Relaxed structures: Fm-3m TiN(100) on F-43m GaN(100)

5 cells of TiN(100) on 4 of GaN(100), with [031] along [01-1]; the film is strained by −5.0% and −5.0% in the plane and +1.8% along its normal. The learned potential PET-MAD placed the film on the substrate, for up to three pairs of terminations. DFT then relaxed up to 6 Å on each side of the interface, with the rest of the substrate held and the rest of the film rigid, and the same atoms of each slab alone.

The interface (36 Ga, 66 N and 30 Ti atoms), relaxed in r2SCAN+rVV10:
132
Lattice="0 6.359 0 -6.359 0 0 0 0 48" pbc="T T F"
N -0.064 1.591 7.402
N -3.243 4.771 7.402
Ga -6.354 0.264 8.613
Ga -6.354 2.916 8.618
Ga -3.174 3.443 8.613
Ga -3.174 6.096 8.618
N -4.769 0.005 9.72
N -4.768 3.177 9.721
N -1.59 3.185 9.72
N -1.588 6.356 9.721
Ga -4.752 1.591 10.858
Ga -1.607 1.59 10.853
Ga -4.786 4.77 10.853
Ga -1.572 4.77 10.858
N -3.179 1.59 11.975
N -0.001 1.59 11.96
N -6.358 4.77 11.975
N -3.18 4.77 11.96
Ga -3.179 0 13.095
Ga 0 0 13.095
Ga -3.179 3.179 13.095
Ga 0 3.179 13.095
N -4.769 0 14.219
N -1.59 0 14.219
N -4.769 3.179 14.219
N -1.59 3.179 14.219
Ga -4.769 1.59 15.343
Ga -1.59 1.59 15.343
Ga -4.769 4.769 15.343
Ga -1.59 4.769 15.343
N -3.179 1.59 16.467
N 0 1.59 16.467
N -3.179 4.769 16.467
N 0 4.769 16.467
Ga -3.179 0 17.591
Ga 0 0 17.591
Ga -3.179 3.179 17.591
Ga 0 3.179 17.591
N -4.769 0 18.715
N -1.59 0 18.715
N -4.769 3.179 18.715
N -1.59 3.179 18.715
Ga -4.769 1.59 19.84
Ga -1.59 1.59 19.84
Ga -4.769 4.769 19.84
Ga -1.59 4.769 19.84
N -3.179 1.59 20.964
N 0 1.59 20.964
N -3.179 4.769 20.964
N 0 4.769 20.964
Ga -3.171 0.004 22.08
Ga -0.001 0.003 22.09
Ga -3.188 3.175 22.082
Ga -0.002 3.175 22.093
N -4.758 0.003 23.189
N -1.592 0.011 23.212
N -4.768 3.17 23.212
N -1.605 3.168 23.2
Ga -4.745 1.567 24.336
Ga -4.75 4.783 24.311
Ga -1.619 4.757 24.308
Ga -1.607 1.602 24.354
N -6.343 1.589 25.435
N -3.183 4.773 25.445
N -0.011 4.77 25.375
N -3.189 1.575 25.506
Ga -6.184 3.214 26.52
Ga -0.156 6.327 26.503
Ga -3.189 3.201 26.635
Ga -3.147 6.325 26.671
N -1.438 3.162 27.546
N -4.963 6.229 27.64
Ti -4.536 4.522 29.008
Ti -0.777 3.228 29.233
Ti -5.693 0.616 29.271
N -5.164 2.604 29.622
N -0.041 5.115 29.711
N -3.874 0.037 29.841
N -1.311 1.326 29.75
Ti -3.259 2.016 29.792
N -2.685 3.92 29.765
Ti -1.965 5.803 29.756
Ti -1.306 1.354 31.85
N -3.251 1.975 31.82
Ti -5.175 2.625 31.842
N -1.964 5.799 31.83
Ti -3.903 0.051 31.878
N -5.789 0.706 31.871
N -0.708 3.257 31.868
Ti -2.62 3.892 31.859
N -4.517 4.512 31.925
Ti -0.044 5.14 31.851
Ti -3.251 1.979 33.944
Ti -5.792 0.703 34.025
N -5.157 2.613 34.044
Ti -0.699 3.249 34.021
Ti -4.529 4.52 34.038
N -0.067 5.155 34.05
Ti -1.971 5.792 33.959
N -3.887 0.07 34.067
N -1.338 1.343 34.054
N -2.612 3.886 34.057
Ti -3.885 0.069 36.214
N -5.792 0.704 36.188
Ti -1.342 1.341 36.214
N -3.248 1.976 36.188
Ti -5.157 2.613 36.214
N -0.705 3.248 36.188
Ti -2.613 3.885 36.214
N -4.52 4.52 36.188
Ti -0.07 5.156 36.214
N -1.976 5.792 36.188
N -3.887 0.067 38.349
Ti -5.796 0.703 38.335
N -1.343 1.339 38.349
Ti -3.252 1.975 38.335
N -5.158 2.611 38.349
Ti -0.709 3.247 38.335
N -2.615 3.882 38.349
Ti -4.524 4.518 38.335
N -0.071 5.154 38.349
Ti -1.981 5.79 38.335
Ti -3.886 0.067 40.378
Ti -1.342 1.339 40.378
Ti -5.158 2.611 40.378
Ti -2.614 3.883 40.378
Ti -0.07 5.155 40.378
N -5.793 0.705 40.62
N -3.249 1.976 40.62
N -0.706 3.248 40.62
N -4.521 4.52 40.62
N -1.978 5.792 40.62

The strained slab of Fm-3m TiN(100) alone (30 N and 30 Ti atoms), relaxed in r2SCAN+rVV10:
60
Lattice="0 6.359 0 -6.359 0 0 0 0 24" pbc="T T F"
N -3.884 0.055 6.521
N -1.34 1.327 6.521
N -5.156 2.599 6.521
N -2.612 3.871 6.521
N -0.068 5.143 6.521
Ti -5.792 0.691 6.743
Ti -3.248 1.963 6.743
Ti -0.704 3.235 6.743
Ti -4.52 4.507 6.743
Ti -1.976 5.779 6.743
N -5.792 0.691 8.738
N -3.248 1.963 8.738
N -0.704 3.235 8.738
N -4.52 4.507 8.738
N -1.976 5.779 8.738
Ti -3.884 0.055 8.811
Ti -1.34 1.327 8.811
Ti -5.156 2.599 8.811
Ti -2.612 3.871 8.811
Ti -0.068 5.143 8.811
Ti -5.792 0.691 10.852
Ti -3.248 1.963 10.852
Ti -0.704 3.235 10.852
Ti -4.52 4.507 10.852
Ti -1.976 5.779 10.852
N -3.884 0.056 10.954
N -1.34 1.327 10.954
N -5.156 2.599 10.954
N -2.612 3.871 10.954
N -0.068 5.143 10.954
Ti -3.884 0.056 13.091
N -5.791 0.691 13.065
Ti -1.34 1.328 13.091
N -3.247 1.963 13.065
Ti -5.156 2.599 13.091
N -0.703 3.235 13.065
Ti -2.612 3.871 13.091
N -4.519 4.506 13.065
Ti -0.069 5.143 13.091
N -1.975 5.778 13.065
N -3.885 0.054 15.226
Ti -5.795 0.69 15.211
N -1.342 1.326 15.226
Ti -3.251 1.962 15.211
N -5.157 2.598 15.226
Ti -0.708 3.233 15.211
N -2.614 3.869 15.226
Ti -4.523 4.505 15.211
N -0.07 5.141 15.226
Ti -1.979 5.777 15.211
Ti -3.885 0.054 17.255
Ti -1.341 1.326 17.255
Ti -5.157 2.598 17.255
Ti -2.613 3.87 17.255
Ti -0.069 5.141 17.255
N -5.792 0.692 17.497
N -3.248 1.963 17.497
N -0.705 3.235 17.497
N -4.52 4.507 17.497
N -1.976 5.779 17.497

The interface (36 Ga, 66 N and 30 Ti atoms), relaxed in r2SCAN+rVV10:
132
Lattice="0 6.359 0 -6.359 0 0 0 0 46.08" pbc="T T F"
Ga -4.768 1.589 6.822
Ga -1.588 4.769 6.822
N -3.102 1.591 7.389
N -0.079 1.592 7.383
N -6.281 4.771 7.389
N -3.258 4.771 7.383
Ga -3.178 0.001 8.516
Ga -0.001 0.003 8.516
Ga -6.358 3.18 8.516
Ga -3.18 3.183 8.516
N -1.59 0.005 9.645
N -4.769 3.185 9.645
N -1.59 3.177 9.644
N -4.769 6.357 9.644
Ga -4.769 1.591 10.765
Ga -1.589 1.591 10.766
Ga -4.769 4.77 10.766
Ga -1.589 4.771 10.765
N -3.179 1.59 11.885
N 0 1.59 11.885
N -3.179 4.769 11.885
N 0 4.769 11.885
Ga -3.179 0 13.009
Ga 0 0 13.009
Ga -3.179 3.179 13.009
Ga 0 3.179 13.009
N -4.769 0 14.133
N -1.59 0 14.133
N -4.769 3.179 14.133
N -1.59 3.179 14.133
Ga -4.769 1.59 15.257
Ga -1.59 1.59 15.257
Ga -4.769 4.769 15.257
Ga -1.59 4.769 15.257
N -3.179 1.59 16.381
N 0 1.59 16.381
N -3.179 4.769 16.381
N 0 4.769 16.381
Ga -3.179 0 17.506
Ga 0 0 17.506
Ga -3.179 3.179 17.506
Ga 0 3.179 17.506
N -4.769 0 18.63
N -1.59 0 18.63
N -4.769 3.179 18.63
N -1.59 3.179 18.63
Ga -4.769 1.59 19.754
Ga -1.59 1.59 19.754
Ga -4.769 4.769 19.754
Ga -1.59 4.769 19.754
N -6.357 1.587 20.889
N -3.182 1.592 20.888
N -6.357 4.772 20.861
N -3.182 4.766 20.859
Ga -3.178 3.196 22
Ga -0.003 3.195 21.989
Ga -3.175 6.343 21.988
Ga -0.002 6.343 22.001
N -4.778 3.214 23.12
N -1.584 3.213 23.107
N -4.758 6.323 23.117
N -1.597 6.327 23.107
Ga -4.77 1.588 24.2
Ga -1.589 1.591 24.201
Ga -4.769 4.77 24.282
Ga -1.59 4.77 24.269
N -0.025 1.462 25.267
N -3.157 1.72 25.259
N -3.154 4.738 25.47
N -0.026 4.801 25.466
Ga -3.404 0.169 26.18
Ga -6.114 3.017 26.181
Ti -2.985 4.071 27.371
Ti -0.184 5.503 27.357
N -1.005 3.53 28.007
N -2.167 6.048 27.965
N -6.042 0.911 28.393
Ti -1.584 1.603 28.417
N -3.489 2.299 28.389
N -4.76 4.785 28.398
Ti -4.179 0.275 28.524
Ti -5.351 2.943 28.525
Ti -6.051 0.937 30.539
N -1.587 1.606 30.453
Ti -3.483 2.275 30.544
N -4.115 0.342 30.552
N -5.419 2.872 30.551
Ti -0.969 3.553 30.584
N -2.862 4.159 30.614
Ti -4.767 4.787 30.573
N -0.314 5.415 30.614
Ti -2.206 6.019 30.607
Ti -1.587 1.608 32.623
Ti -5.401 2.884 32.649
Ti -4.136 0.331 32.654
N -6.045 0.971 32.742
N -3.491 2.241 32.742
N -0.951 3.515 32.728
Ti -2.857 4.15 32.716
N -4.767 4.786 32.75
Ti -0.319 5.419 32.716
N -2.225 6.058 32.73
N -4.131 0.334 34.87
Ti -6.04 0.971 34.896
N -1.587 1.606 34.87
Ti -3.496 2.243 34.896
N -5.403 2.878 34.87
Ti -0.953 3.515 34.896
N -2.859 4.15 34.87
Ti -4.768 4.787 34.896
N -0.316 5.422 34.87
Ti -2.224 6.058 34.896
Ti -4.135 0.333 37.017
N -6.041 0.969 37.031
Ti -1.592 1.605 37.017
N -3.498 2.241 37.031
Ti -5.407 2.877 37.017
N -0.954 3.513 37.031
Ti -2.863 4.149 37.017
N -4.77 4.784 37.031
Ti -0.32 5.42 37.017
N -2.226 6.056 37.031
Ti -6.041 0.969 39.06
Ti -3.497 2.241 39.06
Ti -0.953 3.513 39.06
Ti -4.769 4.785 39.06
Ti -2.225 6.057 39.06
N -4.132 0.335 39.302
N -1.589 1.607 39.302
N -5.404 2.878 39.302
N -2.86 4.15 39.302
N -0.317 5.422 39.302
